Relaxed point defects in Ca3Mg2Cu2As4 (P-3m1)

Each is one defect in a periodic cell, named by the atoms that it adds and removes. Nearby atoms may have rearranged, and its site needn't be the most stable one. Unless it was free, the lattice is the bulk crystal's, which may come from another functional.

One As vacancy (As27Ca21Cu14Mg14, charge +1), relaxed in r2SCAN:
76
Lattice="8.4696 7.3349 0 -2.1174 11.0024 0 0 0 15.0691" pbc="T T T"
Ca 0.002 0.01 0.015
Ca 2.107 3.662 0.015
Ca 0.007 7.334 0.01
Ca 4.234 7.336 0.01
Ca 2.115 10.999 0.01
Ca 6.364 10.99 0.015
Ca 4.236 14.668 0.02
As 0.005 2.442 1.964
Cu 0.014 4.879 1.989
Cu 4.254 4.877 1.979
As 2.121 6.111 1.955
As 6.357 6.109 1.958
Cu 2.134 8.545 1.981
Cu 6.367 8.543 1.991
As 0.007 9.777 1.957
As 4.237 9.775 1.957
Cu 0.019 12.211 1.989
Cu 4.251 12.211 1.979
As 2.123 13.444 1.957
As 6.356 13.445 1.959
Cu 6.369 15.877 1.979
Ca 2.149 3.679 3.912
Ca 0.006 7.346 3.934
Ca 4.227 7.323 3.933
Ca -2.108 10.971 3.913
Ca 2.138 10.99 3.936
Ca 6.333 11.011 3.91
Ca 4.241 14.664 3.948
As -0.003 4.889 5.71
As 6.358 8.555 5.711
As 0.006 12.229 5.722
As 6.365 15.879 5.749
As 4.241 4.905 5.751
As 2.115 8.555 5.758
As 4.221 12.216 5.754
Mg 0 2.447 6.374
Mg 2.097 6.104 6.593
Mg 6.37 6.121 6.585
Mg 0 9.797 6.593
Mg 4.245 9.762 6.593
Mg 6.35 13.425 6.589
Mg 2.106 13.461 6.593
Mg -0.006 4.691 8.459
Mg 4.252 4.931 8.479
Mg 2.112 8.554 8.486
Mg 6.529 8.649 8.454
Mg 4.202 12.212 8.482
Mg -0.166 12.334 8.463
Mg 6.377 15.861 8.475
As 2.063 6.059 9.325
As 6.41 6.164 9.317
As 4.299 9.747 9.32
As -0.022 9.84 9.326
As 6.378 13.377 9.319
As 2.056 13.477 9.327
Ca -0.01 7.311 11.13
Ca 4.252 7.339 11.128
Ca 2.101 11.014 11.129
Ca 4.238 14.666 11.144
Ca 2.214 3.729 11.222
Ca 6.253 11.048 11.226
Ca 6.356 18.219 11.221
Cu -0.014 2.452 13.014
As -0.001 4.875 13.063
As 4.244 4.898 13.117
Cu 2.101 6.133 13.102
Cu 6.339 6.121 13.114
As 2.115 8.557 13.094
As 6.36 8.56 13.066
Cu -0.004 9.783 13.099
Cu 4.211 9.782 13.104
As -0.011 12.228 13.062
As 4.222 12.228 13.111
Cu 2.104 13.457 13.111
Cu 6.342 13.455 13.119
As 6.353 15.878 13.12

One As vacancy (As27Ca21Cu14Mg14, charge -1), relaxed in r2SCAN:
76
Lattice="8.4696 7.3349 0 -2.1174 11.0024 0 0 0 15.0691" pbc="T T T"
Ca 0.001 7.339 0.017
Ca 4.235 7.33 0.015
Ca 2.112 11.002 0.017
Ca 4.234 14.674 0.011
As 0.004 9.769 1.947
As 0.002 2.442 1.979
Cu 0.013 4.886 1.988
Cu 4.251 4.872 1.976
As 2.127 6.114 1.96
As 6.35 6.102 1.971
Cu 2.135 8.545 1.981
Cu 6.363 8.537 1.99
As 4.237 9.777 1.969
Cu 0.024 12.209 2.015
Cu 4.26 12.211 1.968
As 2.133 13.448 1.953
As 6.351 13.452 1.968
Cu 6.359 15.885 1.974
Ca 2.148 3.683 3.896
Ca 0.001 7.348 3.934
Ca 4.229 7.321 3.943
Ca -2.11 10.97 3.901
Ca 2.162 10.98 3.925
Ca 6.34 11.008 3.913
Ca 4.242 14.663 3.965
As 0.043 12.203 5.59
As -0.008 4.894 5.651
As 6.368 8.558 5.676
As 4.239 4.906 5.767
As 2.121 8.546 5.773
As 4.23 12.213 5.774
As 6.361 15.881 5.765
Mg 0.049 2.437 6.317
Mg 2.058 6.078 6.611
Mg 6.368 6.156 6.606
Mg 4.274 9.741 6.611
Mg 0.004 9.83 6.588
Mg 2.077 13.441 6.594
Mg 6.386 13.409 6.609
Mg -0.31 12.436 8.45
Mg 0.007 4.457 8.525
Mg 4.246 4.936 8.495
Mg 2.104 8.553 8.491
Mg 6.709 8.753 8.516
Mg 4.194 12.212 8.498
Mg 6.38 15.86 8.49
As 2.033 6.041 9.323
As 6.415 6.197 9.312
As 4.32 9.732 9.312
As -0.031 9.886 9.302
As 6.402 13.349 9.307
As 2.018 13.468 9.308
Ca -0.023 7.307 11.14
Ca 4.252 7.339 11.141
Ca 2.093 11.021 11.132
Ca 4.238 14.661 11.145
Ca 2.141 3.693 11.223
Ca 6.291 11.016 11.232
Ca 6.35 18.302 11.219
Cu -0.023 2.462 12.769
As 4.233 4.888 13.104
Cu 2.097 6.135 13.099
Cu 6.329 6.125 13.103
As 2.114 8.563 13.091
Cu -0.005 9.787 13.109
Cu 4.209 9.785 13.122
As 0.002 12.219 13.137
As 4.23 12.231 13.117
Cu 2.104 13.447 13.121
Cu 6.342 13.463 13.125
As 6.345 15.893 13.105
As -0.008 4.908 13.168
As 6.333 8.551 13.161
Ca 0.004 0.056 15.061
Ca 2.066 3.639 15.06
Ca 6.41 10.969 15.065

One As vacancy (As27Ca21Cu14Mg14, charge -2, atomic moments summing to 0.3 μB), relaxed in r2SCAN:
76
Lattice="8.4696 7.3349 0 -2.1174 11.0024 0 0 0 15.0691" pbc="T T T"
Ca 0.001 7.335 0.008
Ca 4.24 7.33 0.007
Ca 2.107 11.011 0.011
As 2.134 6.115 1.947
As 0.009 9.763 1.938
As 2.145 13.45 1.941
As 0.008 2.444 1.963
Cu 0.018 4.89 1.994
Cu 4.256 4.873 1.973
As 6.353 6.098 1.96
Cu 2.14 8.545 1.976
Cu 6.367 8.537 1.997
As 4.241 9.777 1.959
Cu 4.267 12.214 1.963
As 6.354 13.453 1.963
Cu 6.363 15.884 1.964
Cu 0.037 12.206 2.061
Ca 2.154 3.691 3.898
Ca 0.007 7.352 3.948
Ca 2.182 10.971 3.936
Ca 6.346 11.006 3.921
Ca 6.357 18.298 3.904
Ca 4.234 7.319 3.956
Ca 4.244 14.663 3.987
As 0.048 12.204 5.517
As -0.011 4.887 5.614
As 6.378 8.561 5.627
As 4.244 4.903 5.778
As 2.131 8.539 5.779
As 4.237 12.21 5.784
As 6.362 15.891 5.776
Mg 0.066 2.421 6.36
Mg 2.034 6.052 6.614
Mg 6.368 6.203 6.625
Mg 4.311 9.724 6.638
Mg 0.015 9.854 6.602
Mg 2.051 13.419 6.603
Mg 6.4 13.411 6.632
Mg 4.249 4.931 8.501
Mg 2.109 8.505 8.5
Mg 4.201 12.205 8.506
Mg 6.355 15.908 8.504
Mg -0.121 4.388 8.574
Mg 6.84 8.903 8.602
Mg -0.388 12.397 8.578
As 2 5.981 9.307
As 6.39 6.262 9.314
As 4.294 9.719 9.32
As 0.013 9.821 9.307
As 6.35 13.432 9.332
As 2.024 13.458 9.304
Ca -0.025 7.314 11.103
Ca 4.24 7.346 11.12
Ca 2.089 11.004 11.101
Ca 4.234 14.681 11.116
Ca 2.124 3.661 11.189
Ca -2.096 10.973 11.19
Ca 6.287 11.034 11.189
Cu -0.028 2.456 12.78
As 4.229 4.889 13.09
Cu 2.093 6.13 13.087
Cu 6.33 6.129 13.089
As 2.113 8.56 13.094
Cu -0.005 9.784 13.103
Cu 4.208 9.788 13.114
As 0.002 12.215 13.148
As 4.228 12.232 13.107
Cu 2.101 13.446 13.097
Cu 6.342 13.464 13.107
As 6.345 15.895 13.104
As -0.009 4.902 13.153
As 6.333 8.554 13.155
Ca 0.012 0.06 15.061
Ca 2.069 3.629 15.056
Ca 6.414 10.968 15.058
Ca 4.234 14.674 15.066

One Mg vacancy (As28Ca21Cu14Mg13, charge -2), relaxed in r2SCAN:
76
Lattice="8.4696 7.3349 0 -2.1174 11.0024 0 0 0 15.0691" pbc="T T T"
Ca 0.001 0.014 0.006
Ca 2.103 3.659 0.005
Ca -0.001 7.335 0.016
Ca 4.232 7.335 0.016
Ca 2.117 11 0.017
Ca 6.365 10.992 0.005
Ca 4.233 14.669 0.015
As 0.002 2.442 1.936
Cu 0.012 4.877 1.99
Cu 4.242 4.873 2.004
As 2.12 6.108 1.963
As 6.355 6.108 1.963
Cu 2.132 8.545 1.998
Cu 6.367 8.545 1.99
As 0 9.778 1.964
As 4.239 9.779 1.963
Cu 0.014 12.212 1.992
Cu 4.259 12.205 2.006
As 2.121 13.447 1.965
As 6.352 13.446 1.966
Cu 6.367 15.889 2.006
Ca 0.004 0.074 4.023
Ca 2.056 3.625 4.02
Ca 0.002 7.317 3.969
Ca 4.253 7.334 3.968
Ca 2.111 11.008 3.97
Ca 6.426 10.958 4.022
Ca 4.24 14.665 3.958
As 0.001 4.883 5.712
As 4.223 4.87 5.736
As 2.115 8.556 5.731
As 6.352 8.556 5.71
As -0.001 12.225 5.713
As 4.26 12.222 5.735
As 6.342 15.91 5.737
Mg 2.069 6.102 6.562
Mg 6.319 6.156 6.562
Mg 4.262 9.742 6.56
Mg 0.011 9.823 6.562
Mg 2.095 13.399 6.562
Mg 6.404 13.449 6.562
Mg 0.001 4.667 8.36
Mg 6.546 8.667 8.357
Mg -0.189 12.336 8.362
Mg 4.239 4.89 8.456
Mg 2.117 8.556 8.458
Mg 4.235 12.225 8.456
Mg 6.352 15.887 8.456
As 2.087 6.089 9.297
As 6.36 6.145 9.298
As -0.007 9.813 9.298
As 4.265 9.765 9.296
As 2.084 13.438 9.299
As 6.375 13.424 9.299
As -0.002 2.445 9.648
Ca 2.14 3.689 11.145
Ca -0.008 7.314 11.085
Ca 4.248 7.347 11.085
Ca 2.092 11.015 11.085
Ca 6.313 11.022 11.141
Ca 4.229 14.672 11.093
Ca 6.345 18.304 11.143
Cu -0.017 2.456 12.991
As -0.003 4.906 13.144
As 4.236 4.892 13.096
Cu 2.104 6.132 13.086
Cu 6.333 6.122 13.092
As 2.113 8.558 13.081
As 6.333 8.551 13.141
Cu -0.013 9.78 13.086
Cu 4.21 9.791 13.087
As 0.01 12.213 13.14
As 4.227 12.229 13.1
Cu 2.104 13.457 13.09
Cu 6.337 13.46 13.091
As 6.346 15.886 13.099

One interstitial As atom (As29Ca21Cu14Mg14, charge +1), relaxed in r2SCAN:
78
Lattice="8.4696 7.3349 0 -2.1174 11.0024 0 0 0 15.0691" pbc="T T T"
As -0.001 2.458 1.925
Cu 4.239 4.87 1.936
As 2.117 6.107 1.946
As 6.338 6.1 1.903
Cu 2.142 8.542 1.937
Cu 6.351 8.557 1.914
As 0.019 9.769 1.908
Cu 0.029 12.218 1.914
Cu 4.252 12.213 1.945
Cu 6.366 15.861 1.911
Cu 0.007 4.886 1.954
As 4.24 9.778 1.954
As 2.122 13.44 1.952
As 6.351 13.444 1.956
Ca 6.349 18.322 3.637
Ca 2.105 3.671 3.876
Ca 0.025 7.344 3.879
Ca 4.234 7.304 3.874
Ca 2.154 10.979 3.885
Ca 6.347 11.032 3.9
Ca 4.205 14.654 3.886
As 4.155 4.845 5.722
As 0.003 4.955 5.725
As 2.194 8.535 5.72
As 6.245 8.594 5.745
As 0.11 12.232 5.747
As 6.327 15.792 5.724
As 4.248 12.267 5.754
As -2.094 11.003 6.351
Mg 6.156 6.023 6.647
Mg 2.114 6.118 6.622
Mg 0.007 2.64 6.66
Mg 0.175 9.654 6.667
Mg 4.181 9.859 6.676
Mg 6.354 13.387 6.685
Mg 2.189 13.463 6.687
Mg 6.384 8.542 8.498
Mg -0.026 12.192 8.506
Mg 6.343 15.943 8.504
Mg 0.001 4.946 8.561
Mg 4.181 4.854 8.557
Mg 2.186 8.54 8.56
Mg 4.244 12.245 8.562
As 0.005 2.488 9.349
As 6.303 6.095 9.348
As 2.117 6.119 9.368
As 0.04 9.749 9.358
As 4.264 9.795 9.368
As 2.1 13.427 9.376
As 6.347 13.482 9.373
Ca 2.105 3.666 11.171
Ca -0.004 7.346 11.172
Ca 4.237 7.34 11.17
Ca 8.463 7.337 11.156
Ca 2.117 10.998 11.168
Ca 6.356 11.016 11.162
Ca 4.219 14.679 11.165
Cu -0.016 2.457 13.088
As -0.004 4.894 13.108
As 4.227 4.89 13.108
Cu 2.101 6.126 13.087
Cu 6.336 6.124 13.087
As 2.119 8.56 13.109
As 6.351 8.561 13.097
Cu -0.014 9.79 13.088
Cu 4.225 9.792 13.087
As -0.005 12.225 13.099
As 4.233 12.228 13.108
Cu 2.099 13.457 13.085
Cu 6.338 13.463 13.086
As 6.347 15.896 13.099
Ca 2.116 3.671 15.044
Ca 0.004 7.328 15.044
Ca 4.23 7.332 15.041
Ca 8.468 7.334 15.025
Ca 2.127 11.002 15.044
Ca 6.351 11.012 15.047
Ca 4.229 14.662 15.042

One interstitial As atom (As29Ca21Cu14Mg14, charge -3), relaxed in r2SCAN:
78
Lattice="8.4696 7.3349 0 -2.1174 11.0024 0 0 0 15.0691" pbc="T T T"
Ca 2.064 3.571 0.003
Ca 4.341 7.342 0.001
Ca -0.058 7.431 0.005
Ca -2.11 10.999 0.001
As 4.208 9.805 1.834
Cu 4.242 12.22 1.847
As 6.348 13.42 1.827
As 2.138 13.462 1.824
As 0.002 2.46 1.907
Cu 0.005 4.886 1.862
Cu 4.242 4.882 1.859
As 2.114 6.113 1.916
As 6.332 6.116 1.909
Cu 2.126 8.548 1.871
As 0.003 9.77 1.908
Cu 6.316 8.585 2.223
Cu 0.061 12.234 2.264
Cu 6.354 15.827 2.28
Ca 2.15 3.804 3.844
Ca 4.115 7.293 3.848
Ca 8.455 7.344 3.76
Ca 2.264 10.935 3.846
Ca 6.335 11.144 3.845
Ca 4.098 14.575 3.842
Ca 0.11 7.235 3.853
As 0.133 12.303 5.118
As 6.347 15.74 5.102
As 6.216 8.633 5.171
As 4.237 12.229 5.746
As 0.014 4.8 5.818
As 4.3 4.948 5.82
As 2.029 8.591 5.823
Mg 0.008 2.2 6.215
Mg 6.565 6.223 6.213
Mg -0.213 9.9 6.163
Mg 4.312 9.712 6.543
Mg 2.004 13.406 6.528
Mg 6.371 13.568 6.524
Mg 2.112 6.114 6.652
As -2.09 10.981 7.522
Mg 4.24 12.231 8.417
Mg -0.02 4.779 8.532
Mg 4.34 4.928 8.532
Mg 2.02 8.639 8.546
Mg 6.569 8.431 8.838
Mg -0.204 12.087 8.873
Mg 6.367 16.14 8.881
As 2.046 13.388 9.243
As 6.34 13.542 9.245
As 2.114 6.113 9.323
As 4.319 9.752 9.254
As -0.001 2.593 9.918
As 6.219 6.04 9.917
As 0.13 9.707 9.977
Ca 2.24 3.755 11.222
Ca 0.014 7.173 11.23
Ca 4.096 7.401 11.219
Ca 2.253 11.059 11.226
Ca 6.25 11.094 11.208
Ca 4.2 14.547 11.222
Ca 8.457 7.342 11.315
Cu -0.003 2.507 12.811
Cu 6.29 6.105 12.828
Cu 0.042 9.751 12.789
As 0.003 4.913 13.236
As 4.214 4.875 13.234
Cu 2.11 6.114 13.221
As 2.148 8.531 13.241
As 6.348 8.569 13.164
Cu 4.227 9.79 13.195
As 0.018 12.225 13.161
As 4.241 12.226 13.15
Cu 2.109 13.457 13.211
Cu 6.346 13.453 13.206
As 6.347 15.879 13.163
Ca 6.407 10.915 15.06
Ca 2.002 10.993 15.064
Ca 4.29 14.766 15.067

One interstitial As atom (As29Ca21Cu14Mg14, charge -2, atomic moments summing to 0.4 μB), relaxed in r2SCAN:
78
Lattice="8.4696 7.3349 0 -2.1174 11.0024 0 0 0 15.0691" pbc="T T T"
Ca 4.234 7.233 0.031
Ca -0.005 7.331 0.012
Ca -2.047 11.049 0.033
Ca 6.262 11.034 0.032
As 2.104 13.454 0.689
As 0.008 2.445 1.997
Cu 4.234 4.627 1.98
Cu -0.056 4.888 2.012
As 2.11 6.051 2.001
As 6.339 6.075 1.988
Cu 2.139 8.481 2.005
Cu 6.348 8.536 1.996
As 0.047 9.808 1.993
As 4.206 9.782 1.991
Cu 0.215 12.344 1.98
Cu 4.029 12.33 1.985
As 6.304 13.479 1.999
Cu 6.406 15.926 2.002
As 2.119 13.44 3.247
Ca 4.239 7.241 3.938
Ca -2.049 11.042 3.938
Ca 6.27 11.031 3.938
Ca -0.004 7.334 3.964
Ca 1.967 3.734 4.08
Ca 2.122 10.826 4.067
Ca 4.376 14.76 4.071
As -0.042 4.911 5.836
As 2.113 8.512 5.832
As 6.346 8.552 5.751
As 6.392 15.914 5.833
As 4.24 4.951 5.874
As -0.065 12.204 5.872
As 4.285 12.188 5.867
Mg 2.113 13.446 6.503
Mg -0.044 2.446 6.649
Mg 6.366 6.136 6.648
Mg 4.244 9.747 6.647
Mg 2.105 6.095 6.683
Mg 0.013 9.783 6.68
Mg 6.339 13.462 6.683
Mg 4.246 4.891 8.523
Mg 2.119 8.538 8.548
Mg 6.35 8.552 8.512
Mg -0.011 12.232 8.522
Mg 4.235 12.212 8.519
Mg 6.368 15.902 8.548
Mg -0.016 4.894 8.55
As 2.116 13.443 9.318
As -0.022 2.45 9.373
As 2.106 6.097 9.395
As 6.367 6.12 9.372
As 0.014 9.778 9.392
As 4.233 9.759 9.37
As 6.344 13.46 9.393
Ca 6.338 10.99 11.149
Ca 2.16 3.629 11.157
Ca -0.005 7.339 11.161
Ca 4.243 7.334 11.153
Ca 8.458 7.345 11.153
Ca 2.12 11.055 11.16
Ca 4.179 14.648 11.158
As 4.241 4.919 12.974
Cu 2.102 6.108 13.05
As -0.037 12.211 12.98
As 4.259 12.195 12.986
Cu 6.334 13.456 13.037
Cu -0.041 2.455 13.073
As -0.028 4.897 13.068
Cu 6.351 6.136 13.085
As 2.118 8.527 13.078
As 6.348 8.551 13.146
Cu -0.009 9.792 13.057
Cu 4.231 9.765 13.076
As 6.372 15.901 13.08
Cu 2.103 13.454 13.237
Ca 1.923 3.753 14.989
Ca 2.122 10.803 15
Ca 4.403 14.771 15

One interstitial Ca atom (As28Ca22Cu14Mg14, charge +2), loosely relaxed in r2SCAN:
78
Lattice="8.4696 7.3349 0 -2.1174 11.0024 0 0 0 15.0691" pbc="T T T"
Cu 0.009 4.882 1.937
Cu 4.249 4.876 1.937
As 2.12 6.112 1.918
Cu 2.137 8.549 1.938
Cu 6.367 8.548 1.934
As 4.243 9.778 1.939
Cu 0.014 12.215 1.933
Cu 4.251 12.214 1.927
As 2.117 13.443 1.938
As 6.354 13.452 1.94
Cu 6.369 15.882 1.933
As -0.001 2.443 1.951
As 6.36 6.109 1.951
As 0.005 9.784 1.951
Ca 2.109 3.668 3.847
Ca 0.015 7.344 3.848
Ca 4.244 7.321 3.848
Ca -2.112 11 3.842
Ca 2.145 11.009 3.865
Ca 6.339 11.017 3.864
Ca 4.235 14.646 3.865
As 4.15 4.828 5.665
As -0.01 4.994 5.666
As 2.216 8.518 5.667
As 4.236 12.228 5.721
As 6.379 8.552 5.787
As -0.017 12.203 5.788
As 6.344 15.916 5.789
Mg 0.003 2.669 6.476
Mg 6.153 6.009 6.477
Mg 0.19 9.662 6.477
Mg 2.116 6.113 6.563
Mg 4.225 9.808 6.561
Mg 2.142 13.442 6.558
Mg 6.334 13.427 6.559
Ca -0.001 0 7.514
Mg 0.018 4.91 8.475
Mg 4.21 4.896 8.477
Mg 2.128 8.529 8.476
Mg 4.236 12.225 8.471
Mg 6.161 8.675 8.56
Mg 0.199 12.331 8.558
Mg 6.351 15.668 8.559
As 0.007 2.42 9.248
As 6.372 6.134 9.249
As -0.028 9.789 9.249
As 2.115 6.11 9.313
As 4.136 9.822 9.369
As 6.361 13.343 9.368
As 2.204 13.509 9.37
Ca 2.118 3.693 11.167
Ca 0.014 7.321 11.168
Ca 4.206 7.33 11.167
Ca 8.465 7.338 11.198
Ca 2.109 11.018 11.187
Ca 6.336 10.996 11.188
Ca 4.243 14.668 11.188
Cu -0.017 2.457 13.09
As -0.002 4.887 13.092
As 4.234 4.894 13.094
Cu 2.101 6.124 13.095
Cu 6.337 6.123 13.09
As 2.109 8.56 13.094
As 6.347 8.554 13.08
Cu -0.015 9.79 13.09
Cu 4.215 9.79 13.09
As -0.008 12.23 13.081
As 4.233 12.227 13.116
Cu 2.102 13.462 13.089
Cu 6.343 13.457 13.089
As 6.353 15.895 13.081
Ca -0.001 0.001 15.048
Ca 2.118 3.672 15.048
Ca 0.003 7.333 15.049
Ca 4.23 7.334 15.048
Ca 2.122 11.004 15.052
Ca 6.35 11.005 15.051
Ca 4.233 14.667 15.052

One interstitial Mg atom (As28Ca21Cu14Mg15, charge +2), relaxed in r2SCAN:
78
Lattice="8.4696 7.3349 0 -2.1174 11.0024 0 0 0 15.0691" pbc="T T T"
Cu 0.01 4.882 1.945
Cu 4.249 4.875 1.947
As 2.12 6.111 1.925
Cu 2.139 8.548 1.941
Cu 6.368 8.545 1.943
Cu 0.013 12.214 1.942
Cu 4.252 12.213 1.943
Cu 6.37 15.882 1.942
As -0.001 2.443 1.955
As 6.36 6.108 1.955
As 0.005 9.783 1.954
As 4.246 9.776 1.952
As 2.116 13.442 1.953
As 6.355 13.453 1.954
Ca 2.101 3.67 3.859
Ca 0.022 7.348 3.857
Ca 4.245 7.314 3.859
Ca -2.113 11 3.859
Ca 2.14 10.998 3.872
Ca 6.349 11.016 3.872
Ca 4.23 14.653 3.874
As 4.165 4.831 5.679
As -0.016 4.98 5.681
As 2.203 8.528 5.681
As 4.234 12.226 5.723
As 6.414 8.524 5.806
As -0.065 12.185 5.81
As 6.354 15.967 5.809
Mg -0.007 2.632 6.502
Mg 6.191 6.021 6.501
Mg 0.161 9.689 6.505
Mg 2.116 6.113 6.562
Mg 4.238 9.8 6.57
Mg 2.125 13.434 6.57
Mg 6.332 13.445 6.57
Mg 8.468 7.337 7.519
Mg 0.019 4.892 8.468
Mg 4.228 4.904 8.467
Mg 2.114 8.539 8.468
Mg 6.189 8.652 8.535
Mg 4.236 12.225 8.473
Mg 0.163 12.316 8.536
Mg 6.36 15.706 8.535
As -0.001 2.37 9.229
As 6.417 6.154 9.228
As -0.063 9.814 9.234
As 2.118 6.112 9.313
As 4.147 9.811 9.358
As 6.367 13.358 9.358
As 2.188 13.506 9.359
Ca 2.123 3.684 11.163
Ca 0.002 7.322 11.165
Ca 4.212 7.341 11.165
Ca 8.464 7.338 11.178
Ca 2.105 11.024 11.178
Ca 6.332 10.99 11.18
Ca 4.251 14.669 11.178
Cu -0.018 2.456 13.088
As -0.002 4.884 13.083
As 4.236 4.896 13.083
Cu 2.101 6.126 13.089
Cu 6.339 6.124 13.087
As 2.106 8.563 13.085
As 6.347 8.556 13.083
Cu -0.017 9.792 13.088
Cu 4.213 9.79 13.09
As -0.007 12.23 13.083
As 4.232 12.227 13.113
Cu 2.104 13.463 13.088
Cu 6.343 13.456 13.089
As 6.352 15.895 13.082
Ca 2.118 3.671 15.05
Ca 4.233 7.332 15.05
Ca -0.001 0 15.052
Ca 0.003 7.334 15.05
Ca 2.12 11.005 15.056
Ca 6.351 11.004 15.056
Ca 4.234 14.668 15.056

As in place of one Ca atom (As29Ca20Cu14Mg14, charge +1), relaxed in r2SCAN:
77
Lattice="8.4696 7.3349 0 -2.1174 11.0024 0 0 0 15.0691" pbc="T T T"
Ca 2.174 3.762 0.004
Ca 4.233 7.314 0.006
Ca 2.166 10.962 0.014
Ca 4.258 14.695 0.005
Cu 0.009 12.156 1.827
As 0.01 2.454 1.904
Cu -0.002 4.908 1.918
Cu 6.405 8.493 1.89
As 2.096 13.428 1.947
Cu 6.37 15.925 1.922
Cu 4.248 4.871 2.004
As 2.11 6.101 1.981
As 6.334 6.081 2.013
Cu 2.165 8.535 2.008
As 0.042 9.742 1.964
As 4.269 9.767 1.96
Cu 4.232 12.218 1.984
As 6.342 13.446 1.954
Ca -0.013 7.319 3.937
Ca 4.259 7.315 3.945
Ca 2.107 10.99 3.946
Ca 4.244 14.676 3.94
Ca 6.351 18.273 3.916
Ca 2.163 3.654 3.954
Ca 6.295 10.998 3.953
As -0.007 4.862 5.702
As 2.11 8.546 5.733
As 6.354 8.55 5.727
As -0.01 12.212 5.728
As 4.219 12.215 5.741
As 6.352 15.876 5.747
As 4.229 4.873 5.754
Mg -0.006 2.428 6.58
Mg 2.104 6.1 6.574
Mg 6.348 6.103 6.585
Mg -0.007 9.771 6.588
Mg 4.224 9.764 6.582
Mg 2.101 13.431 6.598
Mg 6.345 13.429 6.582
Mg -0.007 4.87 8.47
Mg 4.226 4.873 8.485
Mg 2.108 8.543 8.473
Mg 6.355 8.544 8.472
Mg -0.009 12.211 8.482
Mg 4.225 12.212 8.485
Mg 6.349 15.877 8.48
As -0.005 2.429 9.336
As 2.101 6.101 9.321
As 6.342 6.103 9.32
As -0.008 9.775 9.335
As 4.231 9.759 9.327
As 6.345 13.428 9.314
As 2.101 13.428 9.358
Ca 2.087 3.696 11.115
Ca -0.031 7.342 11.118
Ca 4.218 7.307 11.108
Ca 2.13 10.957 11.103
Ca 6.35 10.998 11.106
Ca 4.234 14.683 11.129
Ca 6.313 18.296 11.14
As -0.014 4.877 13.101
As 4.236 4.915 13.104
Cu 2.087 6.136 13.077
As 2.102 8.564 13.101
As 6.31 8.569 13.122
Cu 4.211 9.793 13.074
As 4.202 12.227 13.101
Cu 6.335 13.448 13.06
Cu 2.11 13.485 13.137
As 6.344 15.86 13.052
Cu -0.046 2.448 13.23
Cu 6.388 6.144 13.158
Cu -0.068 9.801 13.157
As 0.001 12.238 13.163
As 0.305 0.769 15.066
Ca -0.025 7.359 15.06
Ca 6.284 11.039 15.061

As in place of one Ca atom (As29Ca20Cu14Mg14, charge -1), relaxed in r2SCAN:
77
Lattice="8.4696 7.3349 0 -2.1174 11.0024 0 0 0 15.0691" pbc="T T T"
As -1.07 10.413 0.154
Cu -0.092 12.199 1.848
Cu 6.391 8.537 1.907
Cu 4.24 12.249 1.921
As 2.069 13.422 1.942
As 6.34 13.508 1.948
Cu 6.338 15.988 1.871
Cu -0.015 4.917 1.977
Cu 4.206 4.86 1.99
As 2.106 6.121 1.963
As 6.283 6.102 2.016
Cu 2.168 8.548 2.004
As 4.25 9.805 1.955
As -0.029 2.511 2.052
As 0.082 9.747 2.256
Ca 2.086 3.657 3.916
Ca 4.254 7.335 3.925
Ca 8.412 7.376 3.902
Ca 6.345 11.005 3.915
Ca 4.224 14.697 3.907
Ca -0.03 7.279 3.97
Ca 2.162 11.07 3.962
As 4.214 4.899 5.742
As 2.104 8.569 5.714
As -0.016 12.24 5.745
As 4.225 12.247 5.742
As 6.33 15.9 5.737
As -0.02 4.898 5.76
As 6.335 8.573 5.754
Mg -0.018 2.455 6.593
Mg 2.102 6.123 6.581
Mg 6.331 6.121 6.586
Mg -0.023 9.792 6.56
Mg 4.217 9.794 6.583
Mg 2.096 13.465 6.59
Mg 6.332 13.461 6.599
Mg -0.017 4.902 8.488
Mg 4.218 4.902 8.476
Mg 2.101 8.57 8.464
Mg 6.341 8.566 8.488
Mg -0.02 12.232 8.476
Mg 4.217 12.233 8.484
Mg 6.336 15.902 8.48
As -0.015 2.455 9.328
As 2.101 6.132 9.319
As 6.336 6.121 9.315
As -0.017 9.788 9.294
As 4.212 9.79 9.31
As 2.094 13.455 9.32
As 6.331 13.454 9.325
Ca 2.09 3.706 11.122
Ca 4.242 7.349 11.137
Ca -0.02 7.383 11.141
Ca 2.067 10.988 11.139
Ca 6.336 10.996 11.146
Ca 4.19 14.672 11.116
Ca -2.113 10.995 11.198
As -0.003 12.289 13.042
As 6.287 15.845 12.984
Cu -0.028 2.445 13.089
As -0.018 4.901 13.097
As 4.212 4.904 13.071
Cu 2.092 6.127 13.086
Cu 6.341 6.144 13.086
As 2.124 8.554 13.088
As 6.333 8.571 13.084
Cu 4.227 9.786 13.051
As 4.213 12.224 13.089
Cu 6.325 13.441 13.067
Cu 2.106 13.465 13.08
Cu 0.01 9.767 13.233
Ca 4.228 14.72 15.039
Ca 2.075 3.665 15.054
Ca 4.266 7.34 15.057
Ca -0.008 7.395 15.065
Ca 2.092 10.973 15.054
Ca 6.362 10.985 15.056
